Relaxed structures: Cmcm ZrSi2(010) on P63mc AlN(10-10)

7 cells of ZrSi2(010) on 6 of AlN(10-10), with [10-2] along [2-42-3]; the film is strained by +1.4% and −3.3% in the plane and +1.0% along its normal. The learned potential PET-MAD placed the film on the substrate, for up to three pairs of terminations. DFT then relaxed up to 6 Å on each side of the interface, with the rest of the substrate held and the rest of the film rigid, and the same atoms of each slab alone.

The interface (84 Al, 84 N, 56 Si and 28 Zr atoms), relaxed in r2SCAN+rVV10:
252
Lattice="6.2031 4.9718 0 -6.2031 9.9436 0 0 0 46.08" pbc="T T F"
N -0.002 3.088 7.045
N 3.1 3.088 7.045
N -3.103 8.06 7.045
N -0.002 8.06 7.045
N 3.1 8.06 7.045
N -0.002 13.032 7.045
Al -0.003 4.838 7.241
Al 3.099 4.838 7.241
Al -3.104 9.81 7.241
Al -0.003 9.81 7.241
Al 3.099 9.81 7.241
Al -0.003 14.782 7.241
Al -1.552 2.504 7.811
Al 1.55 2.504 7.811
Al -4.653 7.476 7.811
Al -1.552 7.476 7.811
Al 1.55 7.476 7.811
Al -1.552 12.448 7.811
N -1.553 5.576 7.874
N 1.548 5.576 7.874
N 4.65 5.576 7.874
N -4.655 10.548 7.874
N -1.553 10.548 7.874
N 1.548 10.548 7.874
N -1.552 3.065 9.684
N 1.55 3.065 9.684
Al -1.552 4.949 9.72
Al 1.55 4.949 9.72
Al 4.651 4.949 9.72
N -4.654 8.037 9.684
N -1.552 8.037 9.684
N 1.55 8.037 9.684
Al -4.654 9.921 9.72
Al -1.552 9.921 9.72
Al 1.55 9.921 9.72
N -1.552 13.008 9.684
N -0.002 0.586 10.571
Al -0.001 2.49 10.567
Al 3.1 2.489 10.567
N -3.103 5.558 10.571
N -0.002 5.558 10.571
N 3.1 5.558 10.571
Al -3.103 7.461 10.567
Al -0.001 7.461 10.567
Al 3.1 7.461 10.567
N -3.103 10.53 10.571
N -0.002 10.53 10.571
Al -0.001 12.433 10.567
N 0 3.066 12.365
N 3.102 3.066 12.365
Al 0 4.963 12.365
Al 3.102 4.963 12.365
N -3.102 8.038 12.365
N 0 8.038 12.365
N 3.102 8.038 12.365
Al -3.102 9.935 12.365
Al 0 9.935 12.365
Al 3.102 9.935 12.365
N 0 13.01 12.365
Al 0 14.907 12.365
Al 1.551 2.478 13.26
N -1.551 5.552 13.26
N 1.551 5.552 13.26
N 4.652 5.552 13.26
Al -1.551 7.449 13.26
Al 1.551 7.449 13.26
Al 4.652 7.449 13.26
N -4.652 10.524 13.26
N -1.551 10.524 13.26
N 1.551 10.524 13.26
Al -1.551 12.421 13.26
Al 1.551 12.421 13.26
N -1.551 3.066 15.051
N 1.551 3.066 15.051
Al -1.551 4.963 15.051
Al 1.551 4.963 15.051
Al 4.652 4.963 15.051
N -4.652 8.038 15.051
N -1.551 8.038 15.051
N 1.551 8.038 15.051
Al -4.652 9.935 15.051
Al -1.551 9.935 15.051
Al 1.551 9.935 15.051
N -1.551 13.01 15.051
N 0 0.58 15.947
Al 0 2.478 15.947
N -3.102 5.552 15.947
N 0 5.552 15.947
N 3.102 5.552 15.947
Al -3.102 7.449 15.947
Al 0 7.449 15.947
Al 3.102 7.449 15.947
N -3.102 10.524 15.947
N 0 10.524 15.947
Al -3.102 12.421 15.947
Al 0 12.421 15.947
N 0 3.066 17.737
N 3.102 3.066 17.737
Al 0 4.963 17.737
Al 3.102 4.963 17.737
N -3.102 8.038 17.737
N 0 8.038 17.737
N 3.102 8.038 17.737
Al -3.102 9.935 17.737
Al 0 9.935 17.737
Al 3.102 9.935 17.737
N 0 13.01 17.737
Al 0 14.907 17.737
Al 1.551 2.478 18.633
N -1.551 5.552 18.633
N 1.551 5.552 18.633
N 4.652 5.552 18.633
Al -1.551 7.449 18.633
Al 1.551 7.449 18.633
Al 4.652 7.449 18.633
N -4.652 10.524 18.633
N -1.551 10.524 18.633
N 1.551 10.524 18.633
Al -1.551 12.421 18.633
Al 1.551 12.421 18.633
N -1.532 3.062 20.431
N 1.543 3.061 20.43
Al -1.537 4.957 20.427
Al 1.561 4.958 20.427
Al 4.66 4.969 20.438
N -4.667 8.044 20.418
N -1.552 8.038 20.413
N 1.56 8.042 20.425
Al -4.667 9.945 20.437
Al -1.562 9.937 20.419
Al 1.549 9.94 20.426
N -1.563 13.014 20.419
N 0.015 5.548 21.332
N -3.094 5.561 21.305
N 3.105 5.555 21.318
Al 0.001 7.441 21.286
Al 3.121 7.444 21.312
Al -3.113 7.452 21.287
N -3.102 10.523 21.324
N -0.016 10.539 21.305
Al -3.108 12.418 21.315
Al -0.019 12.432 21.308
N -0.001 0.572 21.362
Al 0.007 2.47 21.362
N -0.024 8.097 23.048
N 3.076 3.068 23.103
Al -3.056 4.987 23.093
Al 0.059 4.985 23.148
Al 3.134 4.962 23.127
N -3.141 8.043 23.068
N 3.167 8.089 23.099
Al -3.179 9.949 23.127
Al -0.055 9.968 23.088
N -0.049 12.967 23.115
N 0.007 3.09 23.182
Al -0.01 14.886 23.212
N -1.508 5.64 23.934
Al 1.554 7.62 23.894
N 1.534 10.498 23.927
Al 1.559 2.416 24.025
N 4.635 5.489 24.029
N 1.615 5.714 23.953
Al -1.565 7.512 23.95
N -4.663 10.534 24.027
Al 1.525 12.416 23.989
Al 4.65 7.349 24.061
N -1.595 10.486 24.083
Al -1.608 12.448 24.066
Si -1.978 9.4 25.629
Si 2.02 6.149 25.744
Si 1.442 10.021 25.71
Si -1.446 5.563 25.769
Si 0.494 13.359 26.166
Si 3.053 2.821 26.265
Si -0.51 2.166 26.474
Zr 4.43 4.94 26.587
Zr -4.457 10.591 26.616
Zr -3.509 7.159 26.835
Zr -0.008 7.822 26.769
Zr 3.447 8.408 26.783
Zr 0.844 4.221 26.919
Zr -0.883 11.338 26.878
Si -0.023 0.322 28.875
Si 1.321 2.445 28.918
Si 2.657 4.599 28.924
Si -3.119 5.3 28.911
Si 0.401 6.033 28.934
Si 3.967 6.704 28.891
Si -1.763 7.434 28.936
Si 1.731 8.141 28.922
Si -3.998 8.854 28.907
Si -0.439 9.544 28.927
Si -2.693 10.966 28.909
Si 0.89 11.692 28.945
Si -1.352 13.118 28.898
Si -0.931 3.884 28.958
Zr -0.461 2.103 31.083
Zr 3.083 2.813 31.083
Zr -1.347 5.654 31.083
Zr 2.197 6.364 31.083
Zr -2.234 9.205 31.083
Zr 1.311 9.915 31.083
Zr 0.425 13.467 31.083
Si 0.868 4.233 31.901
Si 4.413 4.943 31.901
Si -3.563 7.074 31.901
Si -0.018 7.784 31.901
Si 3.527 8.495 31.901
Si -4.449 10.626 31.901
Si -0.904 11.336 31.901
Si -0.017 0.325 33.443
Si -0.903 3.876 33.443
Si 2.641 4.586 33.443
Si -1.79 7.427 33.443
Si 1.755 8.138 33.443
Si -2.676 10.979 33.443
Si 0.869 11.689 33.443
Zr 1.312 2.456 34.262
Zr -3.119 5.297 34.262
Zr 0.425 6.007 34.262
Zr 3.97 6.718 34.262
Zr -4.005 8.849 34.262
Zr -0.461 9.559 34.262
Zr -1.347 13.11 34.262
Si -0.461 2.104 36.419
Si 3.084 2.814 36.419
Si 0.869 4.233 36.408
Si 4.414 4.944 36.408
Si -1.347 5.655 36.419
Si 2.197 6.365 36.419
Si -3.562 7.074 36.408
Si -0.017 7.785 36.408
Si 3.528 8.495 36.408
Si -2.233 9.206 36.419
Si 1.311 9.917 36.419
Si -4.448 10.626 36.408
Si -0.903 11.336 36.408
Si 0.425 13.468 36.419
Zr -0.018 0.326 38.534
Zr -0.904 3.878 38.534
Zr 2.64 4.588 38.534
Zr -1.791 7.429 38.534
Zr 1.754 8.139 38.534
Zr -2.677 10.98 38.534
Zr 0.868 11.69 38.534
Si 1.312 2.457 39.177
Si -3.119 5.298 39.177
Si 0.426 6.008 39.177
Si 3.97 6.718 39.177
Si -4.005 8.849 39.177
Si -0.46 9.559 39.177
Si -1.347 13.111 39.177

The strained slab of Cmcm ZrSi2(010) alone (56 Si and 28 Zr atoms), relaxed in r2SCAN+rVV10:
84
Lattice="6.2031 4.9718 0 -6.2031 9.9436 0 0 0 26.88" pbc="T T F"
Si -0.484 2.098 6.978
Si 3.061 2.808 6.978
Si -1.37 5.649 6.978
Si 2.175 6.359 6.978
Si -2.256 9.2 6.978
Si 1.289 9.911 6.978
Si 0.403 13.462 6.978
Zr 0.846 4.228 7.561
Zr 4.391 4.939 7.561
Zr -3.585 7.069 7.561
Zr -0.04 7.78 7.561
Zr 3.505 8.49 7.561
Zr -4.471 10.621 7.561
Zr -0.926 11.331 7.561
Si -0.039 0.322 9.698
Si 1.29 2.453 9.686
Si -0.926 3.873 9.698
Si 2.619 4.584 9.698
Si -3.141 5.294 9.686
Si 0.404 6.004 9.686
Si 3.949 6.714 9.686
Si -1.812 7.425 9.698
Si 1.733 8.135 9.698
Si -4.027 8.845 9.686
Si -0.482 9.556 9.686
Si -2.698 10.976 9.698
Si 0.847 11.686 9.698
Si -1.368 13.107 9.686
Zr -0.482 2.097 11.85
Zr 3.063 2.808 11.85
Zr -1.368 5.649 11.85
Zr 2.176 6.359 11.85
Zr -2.255 9.2 11.85
Zr 1.29 9.91 11.85
Zr 0.404 13.462 11.85
Si 0.847 4.228 12.668
Si 4.392 4.938 12.668
Si -3.584 7.069 12.668
Si -0.039 7.779 12.668
Si 3.506 8.489 12.668
Si -4.47 10.62 12.668
Si -0.925 11.33 12.668
Si -0.038 0.32 14.211
Si -0.924 3.871 14.211
Si 2.62 4.581 14.211
Si -1.81 7.422 14.211
Si 1.734 8.132 14.211
Si -2.697 10.973 14.211
Si 0.848 11.684 14.211
Zr 1.291 2.451 15.029
Zr -3.14 5.292 15.029
Zr 0.405 6.002 15.029
Zr 3.949 6.712 15.029
Zr -4.026 8.843 15.029
Zr -0.482 9.553 15.029
Zr -1.368 13.105 15.029
Si -0.482 2.099 17.186
Si 3.063 2.809 17.186
Si 0.848 4.228 17.175
Si 4.393 4.938 17.175
Si -1.368 5.65 17.186
Si 2.177 6.36 17.186
Si -3.583 7.069 17.175
Si -0.038 7.779 17.175
Si 3.507 8.489 17.175
Si -2.254 9.201 17.186
Si 1.29 9.911 17.186
Si -4.469 10.62 17.175
Si -0.924 11.331 17.175
Si 0.404 13.463 17.186
Zr -0.039 0.321 19.302
Zr -0.925 3.872 19.302
Zr 2.62 4.583 19.302
Zr -1.811 7.424 19.302
Zr 1.733 8.134 19.302
Zr -2.697 10.975 19.302
Zr 0.847 11.685 19.302
Si 1.291 2.451 19.945
Si -3.14 5.292 19.945
Si 0.405 6.003 19.945
Si 3.95 6.713 19.945
Si -4.026 8.844 19.945
Si -0.481 9.554 19.945
Si -1.367 13.105 19.945

The interface (84 Al, 84 N, 56 Si and 28 Zr atoms), relaxed in r2SCAN+rVV10:
252
Lattice="6.2031 4.9718 0 -6.2031 9.9436 0 0 0 46.08" pbc="T T F"
N -0.002 3.088 7.138
N 3.1 3.088 7.138
N -3.103 8.06 7.138
N -0.002 8.06 7.138
N 3.1 8.06 7.138
N -0.002 13.032 7.138
Al -0.003 4.838 7.334
Al 3.099 4.838 7.334
Al -3.104 9.81 7.334
Al -0.003 9.81 7.334
Al 3.099 9.81 7.334
Al -0.003 14.782 7.334
Al -1.552 2.504 7.904
Al 1.55 2.504 7.904
Al -4.653 7.476 7.904
Al -1.552 7.476 7.904
Al 1.55 7.476 7.904
Al -1.552 12.448 7.904
N -1.553 5.576 7.967
N 1.548 5.576 7.967
N 4.65 5.576 7.967
N -4.655 10.548 7.967
N -1.553 10.548 7.967
N 1.548 10.548 7.967
N -1.552 3.065 9.777
N 1.55 3.065 9.777
Al -1.552 4.949 9.813
Al 1.55 4.949 9.813
Al 4.651 4.949 9.813
N -4.654 8.037 9.777
N -1.552 8.037 9.777
N 1.55 8.037 9.777
Al -4.654 9.921 9.813
Al -1.552 9.921 9.813
Al 1.55 9.921 9.813
N -1.552 13.008 9.777
N -0.002 0.586 10.663
Al -0.001 2.49 10.659
Al 3.1 2.489 10.659
N -3.103 5.558 10.663
N -0.002 5.558 10.663
N 3.1 5.558 10.663
Al -3.103 7.461 10.659
Al -0.001 7.461 10.659
Al 3.1 7.461 10.659
N -3.103 10.53 10.663
N -0.002 10.53 10.663
Al -0.001 12.433 10.659
N 0 3.066 12.458
N 3.102 3.066 12.458
Al 0 4.963 12.458
Al 3.102 4.963 12.458
N -3.102 8.038 12.458
N 0 8.038 12.458
N 3.102 8.038 12.458
Al -3.102 9.935 12.458
Al 0 9.935 12.458
Al 3.102 9.935 12.458
N 0 13.01 12.458
Al 0 14.907 12.458
Al 1.551 2.478 13.353
N -1.551 5.552 13.353
N 1.551 5.552 13.353
N 4.652 5.552 13.353
Al -1.551 7.449 13.353
Al 1.551 7.449 13.353
Al 4.652 7.449 13.353
N -4.652 10.524 13.353
N -1.551 10.524 13.353
N 1.551 10.524 13.353
Al -1.551 12.421 13.353
Al 1.551 12.421 13.353
N -1.551 3.066 15.144
N 1.551 3.066 15.144
Al -1.551 4.963 15.144
Al 1.551 4.963 15.144
Al 4.652 4.963 15.144
N -4.652 8.038 15.144
N -1.551 8.038 15.144
N 1.551 8.038 15.144
Al -4.652 9.935 15.144
Al -1.551 9.935 15.144
Al 1.551 9.935 15.144
N -1.551 13.01 15.144
N 0 0.58 16.039
Al 0 2.478 16.039
N -3.102 5.552 16.039
N 0 5.552 16.039
N 3.102 5.552 16.039
Al -3.102 7.449 16.039
Al 0 7.449 16.039
Al 3.102 7.449 16.039
N -3.102 10.524 16.039
N 0 10.524 16.039
Al -3.102 12.421 16.039
Al 0 12.421 16.039
N 0 3.066 17.83
N 3.102 3.066 17.83
Al 0 4.963 17.83
Al 3.102 4.963 17.83
N -3.102 8.038 17.83
N 0 8.038 17.83
N 3.102 8.038 17.83
Al -3.102 9.935 17.83
Al 0 9.935 17.83
Al 3.102 9.935 17.83
N 0 13.01 17.83
Al 0 14.907 17.83
Al 1.551 2.478 18.725
N -1.551 5.552 18.725
N 1.551 5.552 18.725
N 4.652 5.552 18.725
Al -1.551 7.449 18.725
Al 1.551 7.449 18.725
Al 4.652 7.449 18.725
N -4.652 10.524 18.725
N -1.551 10.524 18.725
N 1.551 10.524 18.725
Al -1.551 12.421 18.725
Al 1.551 12.421 18.725
N -1.561 3.079 20.502
N 1.555 3.067 20.5
Al -1.564 4.977 20.513
Al 1.551 4.965 20.512
Al 4.669 4.959 20.523
N -4.638 8.033 20.533
N -1.573 8.041 20.535
N 1.528 8.05 20.514
Al -4.643 9.931 20.536
Al -1.564 9.941 20.534
Al 1.534 9.951 20.523
N -1.536 13.005 20.512
N 0.014 0.582 21.425
Al -0.002 2.466 21.36
N -3.111 5.566 21.417
N -0.009 5.567 21.386
N 3.108 5.568 21.372
Al 3.086 7.442 21.363
Al -0.021 7.454 21.414
N -0.014 10.519 21.418
Al -3.095 12.412 21.383
Al 0.013 12.42 21.422
Al -3.105 7.466 21.48
N -3.106 10.51 21.464
N -0.014 3.1 23.11
N 3.123 3.182 23.111
Al -0.048 4.958 23.16
Al 3.14 5.042 23.18
N -0.076 7.988 23.247
N 3.05 7.983 23.159
Al -0.064 9.922 23.241
Al 3.013 9.872 23.178
N 0.063 13.083 23.205
Al -6.102 10.01 23.275
Al -3.068 9.996 23.348
N -3.106 8.045 23.377
Al -1.549 2.533 23.996
Al 1.557 2.663 23.979
N 1.526 5.502 24.024
Al -1.562 12.528 23.963
N -1.616 5.38 24.086
N 4.696 5.631 24.061
Al 1.524 7.383 24.073
N 1.496 10.385 24.069
N -1.516 10.706 24.089
Al -1.549 7.266 24.193
N -4.593 10.737 24.163
Al 1.504 12.259 24.154
Zr -2.122 4.568 26.158
Zr 1.381 5.161 26.16
Zr 4.848 5.737 26.223
Zr -4.032 11.297 26.326
Zr 0.482 8.787 26.418
Zr -0.385 12.071 26.526
Si 3.529 3.539 26.631
Zr -3.143 7.998 26.58
Si 0.021 2.967 26.714
Si 2.714 7.341 26.789
Si -0.831 6.644 26.968
Si -5.374 9.302 27.153
Si -1.778 10.046 27.211
Si 1.86 10.791 27.165
Si 1.794 3.307 28.391
Si 4.479 7.611 28.409
Si 0.981 6.902 28.473
Si -1.019 13.947 28.509
Si -2.556 6.147 28.609
Si -3.572 9.716 28.704
Si 0.046 10.4 28.687
Zr 0.43 1.194 29.44
Zr -0.381 4.737 29.431
Zr 3.113 5.465 29.445
Zr -1.291 8.277 29.465
Zr 2.272 8.999 29.46
Zr -2.216 11.835 29.479
Zr 1.337 12.547 29.478
Si 0.023 2.962 31.593
Si 3.568 3.673 31.593
Si -2.193 4.384 31.6
Si 1.352 5.094 31.6
Si 4.896 5.804 31.6
Si -0.863 6.514 31.593
Si 2.682 7.224 31.593
Si -3.079 7.935 31.6
Si 0.465 8.646 31.6
Si -5.294 9.355 31.593
Si -1.749 10.065 31.593
Si 1.795 10.775 31.593
Si -3.966 11.487 31.6
Si -0.421 12.197 31.6
Zr 1.795 3.319 33.746
Zr -2.636 6.16 33.746
Zr 0.909 6.871 33.746
Zr 4.453 7.581 33.746
Zr -3.522 9.712 33.746
Zr 0.022 10.422 33.746
Zr -0.864 13.973 33.746
Si 0.466 1.188 34.564
Si -0.421 4.739 34.564
Si 3.124 5.45 34.564
Si -1.307 8.291 34.564
Si 2.238 9.001 34.564
Si -2.193 11.842 34.564
Si 1.352 12.552 34.564
Si -2.193 4.381 36.119
Si 1.351 5.091 36.119
Si 4.896 5.801 36.119
Si -3.079 7.932 36.119
Si 0.465 8.642 36.119
Si -3.966 11.483 36.119
Si -0.421 12.193 36.119
Zr 0.023 2.96 36.885
Zr 3.567 3.67 36.885
Zr -0.864 6.511 36.885
Zr 2.681 7.222 36.885
Zr -5.294 9.353 36.885
Zr -1.75 10.063 36.885
Zr 1.795 10.773 36.885
Si 0.463 1.188 39.069
Si 1.793 3.316 39.073
Si -0.423 4.739 39.069
Si 3.122 5.45 39.069
Si -2.638 6.157 39.073
Si 0.907 6.867 39.073
Si 4.451 7.577 39.073
Si -1.309 8.291 39.069
Si 2.236 9.001 39.069
Si -3.524 9.708 39.073
Si 0.021 10.418 39.073
Si -2.195 11.842 39.069
Si 1.349 12.552 39.069
Si -0.866 13.97 39.073

The strained slab of Cmcm ZrSi2(010) alone (56 Si and 28 Zr atoms), relaxed in r2SCAN+rVV10:
84
Lattice="6.2031 4.9718 0 -6.2031 9.9436 0 0 0 25.6" pbc="T T F"
Si 2.583 7.289 5.444
Si -1.833 10.094 5.425
Zr 0.373 8.694 6.331
Zr 4.702 5.91 6.429
Zr -3.95 11.468 6.431
Zr -2.337 4.381 6.484
Zr 1.316 5.224 6.485
Zr -3.114 8.033 6.482
Zr -0.568 12.156 6.484
Si -0.045 3.012 7.05
Si 3.476 3.719 7.068
Si -0.943 6.576 7.114
Si -5.409 9.396 7.063
Si 1.695 10.809 7.115
Si 0.957 6.956 8.466
Si 4.259 7.618 8.487
Si -3.507 9.764 8.488
Si -0.205 10.429 8.468
Si 1.706 3.357 8.608
Si -2.726 6.206 8.635
Si -0.959 14.025 8.611
Zr 0.375 1.234 9.462
Zr -0.511 4.796 9.458
Zr 3.049 5.474 9.491
Zr -1.359 8.293 9.498
Zr 2.109 9.09 9.498
Zr -2.299 11.908 9.492
Zr 1.261 12.587 9.458
Si -0.068 3.009 11.613
Si 3.477 3.719 11.613
Si -2.284 4.43 11.62
Si 1.261 5.141 11.62
Si 4.805 5.851 11.62
Si -0.954 6.56 11.613
Si 2.591 7.27 11.613
Si -3.17 7.982 11.62
Si 0.375 8.692 11.62
Si -5.385 9.401 11.613
Si -1.84 10.111 11.613
Si 1.705 10.822 11.613
Si -4.056 11.533 11.62
Si -0.512 12.243 11.62
Zr 1.704 3.366 13.766
Zr -2.727 6.207 13.766
Zr 0.818 6.917 13.766
Zr 4.362 7.627 13.766
Zr -3.613 9.758 13.766
Zr -0.068 10.468 13.766
Zr -0.954 14.02 13.766
Si 0.375 1.234 14.584
Si -0.511 4.786 14.584
Si 3.034 5.496 14.584
Si -1.397 8.337 14.584
Si 2.147 9.047 14.584
Si -2.284 11.888 14.584
Si 1.261 12.599 14.584
Si -2.284 4.427 16.139
Si 1.261 5.137 16.139
Si 4.805 5.847 16.139
Si -3.17 7.978 16.139
Si 0.375 8.688 16.139
Si -4.056 11.53 16.139
Si -0.512 12.24 16.139
Zr -0.068 3.007 16.905
Zr 3.477 3.717 16.905
Zr -0.954 6.558 16.905
Zr 2.59 7.268 16.905
Zr -5.385 9.399 16.905
Zr -1.84 10.109 16.905
Zr 1.704 10.819 16.905
Si 0.373 1.235 19.089
Si 1.702 3.362 19.093
Si -0.514 4.786 19.089
Si 3.031 5.496 19.089
Si -2.729 6.203 19.093
Si 0.816 6.914 19.093
Si 4.361 7.624 19.093
Si -1.4 8.337 19.089
Si 2.145 9.047 19.089
Si -3.615 9.755 19.093
Si -0.07 10.465 19.093
Si -2.286 11.888 19.089
Si 1.259 12.599 19.089
Si -0.956 14.016 19.093

The interface (84 Al, 84 N, 56 Si and 28 Zr atoms), relaxed in r2SCAN+rVV10:
252
Lattice="6.2031 4.9718 0 -6.2031 9.9436 0 0 0 44.8" pbc="T T F"
N -0.002 3.088 6.584
N 3.1 3.088 6.584
N -3.103 8.06 6.584
N -0.002 8.06 6.584
N 3.1 8.06 6.584
N -0.002 13.032 6.584
Al -0.003 4.838 6.78
Al 3.099 4.838 6.78
Al -3.104 9.81 6.78
Al -0.003 9.81 6.78
Al 3.099 9.81 6.78
Al -0.003 14.782 6.78
Al -1.552 2.504 7.35
Al 1.55 2.504 7.35
Al -4.653 7.476 7.35
Al -1.552 7.476 7.35
Al 1.55 7.476 7.35
Al -1.552 12.448 7.35
N -1.553 5.576 7.413
N 1.548 5.576 7.413
N 4.65 5.576 7.413
N -4.655 10.548 7.413
N -1.553 10.548 7.413
N 1.548 10.548 7.413
N -1.552 3.065 9.223
N 1.55 3.065 9.223
N -4.654 8.037 9.223
N -1.552 8.037 9.223
N 1.55 8.037 9.223
N -1.552 13.008 9.223
Al -1.552 4.949 9.259
Al 1.55 4.949 9.259
Al 4.651 4.949 9.259
Al -4.654 9.921 9.259
Al -1.552 9.921 9.259
Al 1.55 9.921 9.259
N -0.002 0.586 10.109
Al -0.001 2.49 10.105
Al 3.1 2.489 10.105
N -3.103 5.558 10.109
N -0.002 5.558 10.109
N 3.1 5.558 10.109
Al -3.103 7.461 10.105
Al -0.001 7.461 10.105
Al 3.1 7.461 10.105
N -3.103 10.53 10.109
N -0.002 10.53 10.109
Al -0.001 12.433 10.105
N 0 3.066 11.904
N 3.102 3.066 11.904
Al 0 4.963 11.904
Al 3.102 4.963 11.904
N -3.102 8.038 11.904
N 0 8.038 11.904
N 3.102 8.038 11.904
Al -3.102 9.935 11.904
Al 0 9.935 11.904
Al 3.102 9.935 11.904
N 0 13.01 11.904
Al 0 14.907 11.904
Al 1.551 2.478 12.799
N -1.551 5.552 12.799
N 1.551 5.552 12.799
N 4.652 5.552 12.799
Al -1.551 7.449 12.799
Al 1.551 7.449 12.799
Al 4.652 7.449 12.799
N -4.652 10.524 12.799
N -1.551 10.524 12.799
N 1.551 10.524 12.799
Al -1.551 12.421 12.799
Al 1.551 12.421 12.799
N -1.551 3.066 14.59
N 1.551 3.066 14.59
Al -1.551 4.963 14.59
Al 1.551 4.963 14.59
Al 4.652 4.963 14.59
N -4.652 8.038 14.59
N -1.551 8.038 14.59
N 1.551 8.038 14.59
Al -4.652 9.935 14.59
Al -1.551 9.935 14.59
Al 1.551 9.935 14.59
N -1.551 13.01 14.59
N 0 0.58 15.485
Al 0 2.478 15.485
N -3.102 5.552 15.485
N 0 5.552 15.485
N 3.102 5.552 15.485
Al -3.102 7.449 15.485
Al 0 7.449 15.485
Al 3.102 7.449 15.485
N -3.102 10.524 15.485
N 0 10.524 15.485
Al -3.102 12.421 15.485
Al 0 12.421 15.485
N 0 3.066 17.276
N 3.102 3.066 17.276
Al 0 4.963 17.276
Al 3.102 4.963 17.276
N -3.102 8.038 17.276
N 0 8.038 17.276
N 3.102 8.038 17.276
Al -3.102 9.935 17.276
Al 0 9.935 17.276
Al 3.102 9.935 17.276
N 0 13.01 17.276
Al 0 14.907 17.276
Al 1.551 2.478 18.171
N -1.551 5.552 18.171
N 1.551 5.552 18.171
N 4.652 5.552 18.171
Al -1.551 7.449 18.171
Al 1.551 7.449 18.171
Al 4.652 7.449 18.171
N -4.652 10.524 18.171
N -1.551 10.524 18.171
N 1.551 10.524 18.171
Al -1.551 12.421 18.171
Al 1.551 12.421 18.171
N -4.649 8.046 19.948
N -1.564 8.035 19.949
N -1.539 3.071 19.954
N 1.54 3.064 19.952
Al -1.543 4.967 19.982
Al 1.548 4.961 19.968
Al 4.665 4.966 19.969
N 1.547 8.039 19.957
Al -4.646 9.94 19.983
Al -1.557 9.931 19.963
Al 1.56 9.937 19.969
N -1.556 13.015 19.95
N 3.111 5.564 20.845
Al -0.017 7.44 20.83
Al 3.112 7.454 20.828
N -0.001 10.538 20.834
Al -3.113 12.414 20.83
Al 0.002 12.427 20.823
N 0.008 0.588 20.912
Al 0 2.492 20.878
N 0.009 5.54 20.918
N -3.095 5.558 20.9
Al -3.111 7.461 20.863
N -3.091 10.516 20.914
N 3.037 3.092 22.57
Al 3.081 4.957 22.616
N -3.134 8.05 22.648
N 3.149 8.036 22.6
N -0.073 8.087 22.566
Al -0.031 9.959 22.61
N 0.028 12.997 22.591
N -0.02 3.062 22.678
Al -3.057 4.938 22.697
Al -6.16 9.887 22.7
Al -3.069 9.951 22.748
Al 0.036 4.97 22.759
N 1.638 5.706 23.545
Al 1.515 7.6 23.457
Al -1.585 12.573 23.504
Al 1.546 2.517 23.622
N 4.628 5.358 23.613
N -1.523 5.596 23.642
Al 4.639 7.349 23.599
Al -1.569 7.52 23.586
N 1.523 10.375 23.567
N -1.482 10.689 23.588
Al 1.546 12.352 23.594
N -4.635 10.538 23.66
Si 4.464 4.702 25.392
Si 1.812 5.919 25.402
Si 1.266 9.751 25.368
Si -4.468 10.096 25.438
Si -0.997 10.699 25.404
Si -1.617 5.271 25.454
Si 3.04 2.66 25.715
Si -2.309 8.722 25.74
Si 0.339 13.05 25.704
Si 0.785 3.83 25.843
Si 0.088 7.625 25.756
Si 3.419 8.125 25.775
Si -0.606 1.957 25.913
Si -3.547 6.726 25.938
Zr 6.16 5.02 27.701
Zr -2.698 10.727 27.674
Zr 2.626 4.322 27.792
Zr -1.791 7.146 27.905
Zr 1.729 7.87 27.936
Zr 0.842 11.432 27.88
Zr -0.963 3.589 27.951
Si 1.295 2.168 28.665
Si 0.413 5.725 28.672
Si 3.951 6.418 28.685
Si -4.029 8.613 28.663
Si -0.496 9.317 28.665
Si 3.045 10.014 28.686
Si -1.378 12.846 28.65
Si -0.484 1.829 30.21
Si 3.061 2.54 30.21
Si -1.37 5.381 30.21
Si 2.175 6.091 30.21
Si -2.256 8.932 30.21
Si 1.288 9.642 30.21
Si 0.402 13.194 30.21
Zr 0.845 3.961 31.028
Zr 4.39 4.671 31.028
Zr -3.586 6.802 31.028
Zr -0.041 7.512 31.028
Zr 3.503 8.222 31.028
Zr -4.472 10.353 31.028
Zr -0.927 11.063 31.028
Si 1.288 2.185 33.175
Si -0.928 3.607 33.182
Si 2.617 4.317 33.182
Si 6.161 5.027 33.182
Si 0.402 5.736 33.175
Si 3.947 6.447 33.175
Si -1.814 7.158 33.182
Si 1.731 7.868 33.182
Si -4.029 8.577 33.175
Si -0.484 9.288 33.175
Si 3.061 9.998 33.175
Si -2.7 10.709 33.182
Si 0.844 11.42 33.182
Si -1.37 12.839 33.175
Zr -0.484 1.83 35.299
Zr 3.061 2.54 35.299
Zr -1.37 5.382 35.299
Zr 2.174 6.092 35.299
Zr -2.256 8.933 35.299
Zr 1.288 9.643 35.299
Zr 0.402 13.194 35.299
Si 0.845 3.962 36.23
Si 4.39 4.672 36.23
Si -3.586 6.803 36.23
Si -0.041 7.513 36.23
Si 3.503 8.224 36.23
Si -4.472 10.354 36.23
Si -0.927 11.065 36.23
Si -0.927 3.605 37.918
Si 2.618 4.315 37.918
Si 6.162 5.026 37.918
Si -1.813 7.156 37.918
Si 1.731 7.867 37.918
Si -2.699 10.708 37.918
Si 0.845 11.418 37.918
Zr 1.286 2.187 38.276
Zr 0.4 5.738 38.276
Zr 3.944 6.448 38.276
Zr -4.031 8.579 38.276
Zr -0.486 9.289 38.276
Zr 3.058 10 38.276
Zr -1.373 12.841 38.276
